Relaxed structures from a DFT study of EtSH adsorbed on Si0.5Ge0.5(100)-(2×1), with one Cl on each dimer atom

They can include metastable forms and reference structures, such as a clean host or a free molecule. Learned potentials proposed many of the starting structures, and made any amorphous part.

A slab (C2Cl8Ge28H22SSi28), relaxed in r2SCAN+rVV10 with the first 32 atoms held:
89
Lattice="11.0667 0 0 0 11.0667 0 0 0 32" pbc="T T F"
H 3.596 0.844 5.008
H 9.13 0.837 5.006
H 4.705 1.918 5.013
H 10.255 1.961 5.027
H 0.814 3.579 5.035
H 6.37 3.603 5.013
H 1.926 4.693 5.019
H 7.489 4.716 5.039
H 9.122 6.337 5.039
H 3.593 6.367 5
H 4.722 7.495 5.027
H 10.248 7.492 5.04
H 0.82 9.111 5.042
H 6.348 9.117 5.04
H 1.931 10.231 5.012
H 7.464 10.232 5.009
Ge 2.767 0 5.954
Ge 8.3 0 5.954
Si 0 2.767 5.954
Ge 5.533 2.767 5.954
Ge 2.767 5.533 5.954
Si 8.3 5.533 5.954
Si 0 8.3 5.954
Si 5.533 8.3 5.954
Si 1.383 1.383 7.337
Ge 6.917 1.383 7.337
Si 4.15 4.15 7.337
Ge 9.683 4.15 7.337
Si 1.383 6.917 7.337
Si 6.917 6.917 7.337
Ge 4.15 9.683 7.337
Ge 9.683 9.683 7.337
Si 2.725 2.804 8.667
Si 0.047 5.513 8.697
Ge 5.537 5.533 8.717
Ge 2.753 8.281 8.736
Si 8.258 8.301 8.681
Si 5.546 11.048 8.709
Ge 0.002 0.043 8.757
Ge 8.331 2.743 8.779
Ge 4.113 1.382 9.986
Ge 9.66 6.898 9.986
Si 1.366 4.126 10.12
Si 6.937 4.163 10.061
Si 1.4 9.702 10.06
Si 9.715 1.4 10.215
Ge 4.163 6.923 10.208
Ge 6.905 9.665 10.155
Ge 5.536 2.774 11.366
Si 8.281 5.541 11.373
Ge 11.053 8.321 11.365
Si 2.768 11.057 11.376
Si 0.036 2.765 11.564
Ge 2.729 5.491 11.588
Si 5.537 8.307 11.628
Ge 8.338 11.06 11.612
Si 1.433 1.296 12.826
Si 6.969 6.846 12.846
Si 4.103 9.767 12.846
Ge 6.833 1.415 12.924
Ge 4.218 4.098 12.932
Ge 9.655 4.229 12.859
Ge 1.297 6.964 12.917
Si 9.775 9.63 12.895
Si 5.012 0.448 14.124
Ge 3.268 2.184 14.112
Ge 7.761 3.326 14.125
Si 6.038 5.094 14.122
Si 10.552 6.034 14.146
Ge 8.817 7.777 14.081
Ge 2.247 8.881 14.092
Si 0.48 10.61 14.084
Cl 11.057 0.042 16.008
Cl 5.558 5.619 16.041
Cl 5.495 11.003 16.047
Cl 2.72 2.681 16.143
Cl 11.009 5.541 16.076
Cl 8.257 8.305 16.108
Cl 2.754 8.393 16.137
Cl 8.274 2.843 16.17
H 8.286 0.082 17.41
H 9.89 9.342 18.45
H 7.38 10.133 18.544
C 8.107 10.943 18.466
H 6.685 1.472 18.72
H 8.342 1.924 19.128
C 7.608 1.118 19.182
S 9.673 10.408 19.238
H 7.408 0.912 20.234

A slab (C2Cl8Ge28H22SSi28), relaxed in r2SCAN+rVV10 with the first 32 atoms held:
89
Lattice="11.0667 0 0 0 11.0667 0 0 0 32" pbc="T T F"
H 3.596 0.844 5.008
H 9.13 0.837 5.006
H 4.705 1.918 5.013
H 10.255 1.961 5.027
H 0.814 3.579 5.035
H 6.37 3.603 5.013
H 1.926 4.693 5.019
H 7.489 4.716 5.039
H 9.122 6.337 5.039
H 3.593 6.367 5
H 4.722 7.495 5.027
H 10.248 7.492 5.04
H 0.82 9.111 5.042
H 6.348 9.117 5.04
H 1.931 10.231 5.012
H 7.464 10.232 5.009
Ge 2.767 0 5.954
Ge 8.3 0 5.954
Si 0 2.767 5.954
Ge 5.533 2.767 5.954
Ge 2.767 5.533 5.954
Si 8.3 5.533 5.954
Si 0 8.3 5.954
Si 5.533 8.3 5.954
Si 1.383 1.383 7.337
Ge 6.917 1.383 7.337
Si 4.15 4.15 7.337
Ge 9.683 4.15 7.337
Si 1.383 6.917 7.337
Si 6.917 6.917 7.337
Ge 4.15 9.683 7.337
Ge 9.683 9.683 7.337
Si 2.725 2.804 8.667
Si 0.047 5.513 8.697
Ge 5.537 5.532 8.717
Ge 2.753 8.28 8.735
Si 8.259 8.301 8.682
Si 5.546 11.048 8.71
Ge 0.001 0.043 8.757
Ge 8.331 2.743 8.78
Ge 4.114 1.383 9.986
Ge 9.66 6.896 9.987
Si 1.366 4.125 10.12
Si 6.936 4.162 10.061
Si 1.4 9.701 10.06
Si 9.715 1.4 10.216
Ge 4.163 6.922 10.208
Ge 6.905 9.664 10.156
Ge 5.537 2.773 11.369
Si 8.28 5.539 11.374
Ge 11.053 8.32 11.365
Si 2.768 11.057 11.375
Si 0.035 2.765 11.566
Ge 2.729 5.489 11.59
Si 5.538 8.306 11.628
Ge 8.337 11.06 11.613
Si 1.433 1.295 12.826
Si 6.968 6.844 12.846
Si 4.105 9.769 12.843
Ge 6.833 1.415 12.927
Ge 4.219 4.097 12.935
Ge 9.653 4.228 12.861
Ge 1.295 6.961 12.917
Si 9.774 9.629 12.894
Si 5.014 0.445 14.128
Ge 3.268 2.181 14.114
Ge 7.762 3.323 14.133
Si 6.039 5.093 14.125
Si 10.547 6.036 14.146
Ge 8.811 7.78 14.084
Ge 2.248 8.88 14.084
Si 0.479 10.607 14.082
Cl 0 0.035 16.009
Cl 5.558 5.622 16.043
Cl 5.496 11.001 16.049
Cl 2.713 2.677 16.144
Cl 11.007 5.538 16.078
Cl 8.243 8.316 16.103
Cl 2.778 8.39 16.128
Cl 8.281 2.841 16.174
H 10.94 8.441 17.488
C 0.087 8.229 18.536
H 1.733 9.969 18.535
H 0.876 7.478 18.582
H 9.528 6.842 18.776
H 9.118 8.503 19.215
C 9.905 7.749 19.252
S 0.678 9.758 19.339
H 10.113 7.526 20.3

A slab (C2Cl8Ge28H22SSi28), relaxed in r2SCAN+rVV10 with the first 32 atoms held:
89
Lattice="11.0667 0 0 0 11.0667 0 0 0 32" pbc="T T F"
H 3.596 0.844 5.008
H 9.13 0.837 5.006
H 4.705 1.918 5.013
H 10.255 1.961 5.027
H 0.814 3.579 5.035
H 6.37 3.603 5.013
H 1.926 4.693 5.019
H 7.489 4.716 5.039
H 9.122 6.337 5.039
H 3.593 6.367 5
H 4.722 7.495 5.027
H 10.248 7.492 5.04
H 0.82 9.111 5.042
H 6.348 9.117 5.04
H 1.931 10.231 5.012
H 7.464 10.232 5.009
Ge 2.767 0 5.954
Ge 8.3 0 5.954
Si 0 2.767 5.954
Ge 5.533 2.767 5.954
Ge 2.767 5.533 5.954
Si 8.3 5.533 5.954
Si 0 8.3 5.954
Si 5.533 8.3 5.954
Si 1.383 1.383 7.337
Ge 6.917 1.383 7.337
Si 4.15 4.15 7.337
Ge 9.683 4.15 7.337
Si 1.383 6.917 7.337
Si 6.917 6.917 7.337
Ge 4.15 9.683 7.337
Ge 9.683 9.683 7.337
Si 2.725 2.804 8.668
Si 0.047 5.513 8.697
Ge 5.537 5.532 8.716
Ge 2.753 8.28 8.735
Si 8.259 8.301 8.681
Si 5.546 11.048 8.71
Ge 0.001 0.043 8.757
Ge 8.331 2.742 8.779
Ge 4.113 1.382 9.988
Ge 9.659 6.897 9.986
Si 1.366 4.124 10.12
Si 6.936 4.162 10.06
Si 1.4 9.701 10.059
Si 9.714 1.4 10.216
Ge 4.163 6.922 10.208
Ge 6.905 9.664 10.156
Ge 5.537 2.773 11.369
Si 8.279 5.538 11.372
Ge 11.054 8.321 11.364
Si 2.768 11.056 11.376
Si 0.034 2.764 11.566
Ge 2.729 5.489 11.588
Si 5.537 8.306 11.627
Ge 8.337 11.06 11.614
Si 1.433 1.295 12.827
Si 6.968 6.843 12.843
Si 4.105 9.768 12.845
Ge 6.833 1.415 12.928
Ge 4.218 4.098 12.934
Ge 9.653 4.227 12.859
Ge 1.293 6.96 12.914
Si 9.773 9.628 12.895
Si 5.013 0.445 14.129
Ge 3.268 2.182 14.114
Ge 7.762 3.324 14.132
Si 6.039 5.093 14.124
Si 10.551 6.031 14.147
Ge 8.814 7.774 14.079
Ge 2.251 8.873 14.086
Si 0.483 10.602 14.081
Cl 11.06 0.047 16.005
Cl 5.559 5.623 16.042
Cl 5.495 11 16.05
Cl 2.712 2.686 16.141
Cl 10.995 5.546 16.08
Cl 8.234 8.319 16.096
Cl 2.763 8.384 16.132
Cl 8.279 2.848 16.176
H 11.063 8.15 17.529
H 9.095 6.735 18.506
C 10.861 8.351 18.581
H 10.139 9.165 18.644
H 1.524 9.595 18.873
H 1.801 7.891 19.248
S 10.139 6.856 19.341
C 1.075 8.704 19.315
H 0.884 8.903 20.37

A slab (C2Cl8Ge28H22SSi28), relaxed in r2SCAN+rVV10 with the first 32 atoms held:
89
Lattice="11.0667 0 0 0 11.0667 0 0 0 32" pbc="T T F"
H 3.596 0.844 5.008
H 9.13 0.837 5.006
H 4.705 1.918 5.013
H 10.255 1.961 5.027
H 0.814 3.579 5.035
H 6.37 3.603 5.013
H 1.926 4.693 5.019
H 7.489 4.716 5.039
H 9.122 6.337 5.039
H 3.593 6.367 5
H 4.722 7.495 5.027
H 10.248 7.492 5.04
H 0.82 9.111 5.042
H 6.348 9.117 5.04
H 1.931 10.231 5.012
H 7.464 10.232 5.009
Ge 2.767 0 5.954
Ge 8.3 0 5.954
Si 0 2.767 5.954
Ge 5.533 2.767 5.954
Ge 2.767 5.533 5.954
Si 8.3 5.533 5.954
Si 0 8.3 5.954
Si 5.533 8.3 5.954
Si 1.383 1.383 7.337
Ge 6.917 1.383 7.337
Si 4.15 4.15 7.337
Ge 9.683 4.15 7.337
Si 1.383 6.917 7.337
Si 6.917 6.917 7.337
Ge 4.15 9.683 7.337
Ge 9.683 9.683 7.337
Si 2.726 2.8 8.661
Si 0.039 5.527 8.702
Ge 5.538 5.534 8.709
Ge 2.734 8.295 8.748
Si 8.268 8.293 8.683
Si 5.557 11.044 8.707
Ge 0.011 0.03 8.757
Ge 8.337 2.732 8.776
Ge 4.118 1.376 9.973
Si 6.936 4.156 10.042
Ge 9.692 6.94 10.018
Si 1.359 4.122 10.102
Si 1.355 9.677 10.107
Si 9.709 1.369 10.21
Ge 4.173 6.936 10.193
Ge 6.936 9.675 10.154
Ge 5.535 2.775 11.35
Si 8.295 5.532 11.335
Si 2.774 11.049 11.356
Si 0.029 2.739 11.536
Ge 2.716 5.51 11.542
Ge 10.9 8.466 11.507
Si 5.561 8.325 11.612
Ge 8.341 11.06 11.657
Si 1.444 1.293 12.798
Ge 9.634 4.183 12.821
Si 6.982 6.833 12.808
Ge 1.276 6.987 12.827
Si 4.119 9.77 12.835
Ge 6.809 1.423 12.939
Ge 4.199 4.119 12.866
Si 9.599 9.831 13.332
Si 4.965 0.476 14.125
Ge 3.256 2.232 14.071
Ge 7.726 3.35 14.127
Si 6.008 5.105 14.059
Si 10.619 5.946 14.072
Ge 8.883 7.653 14.051
Ge 2.282 8.825 14.054
Si 0.606 10.611 14.134
Cl 8.449 10.863 15.03
Cl 0.026 5.393 16.004
Cl 5.468 5.695 15.96
Cl 0.576 0.187 16.102
Cl 2.806 2.872 16.096
Cl 2.749 8.268 16.111
Cl 5.245 11.042 16.106
Cl 8.195 3.072 16.23
H 7.589 8.901 16.174
S 8.24 7.723 16.363
H 10.293 8.985 16.405
C 9.722 8.453 17.164
H 10.295 7.588 17.496
H 8.767 10.231 17.928
C 9.317 9.366 18.301
H 10.221 9.728 18.792
H 8.709 8.845 19.041
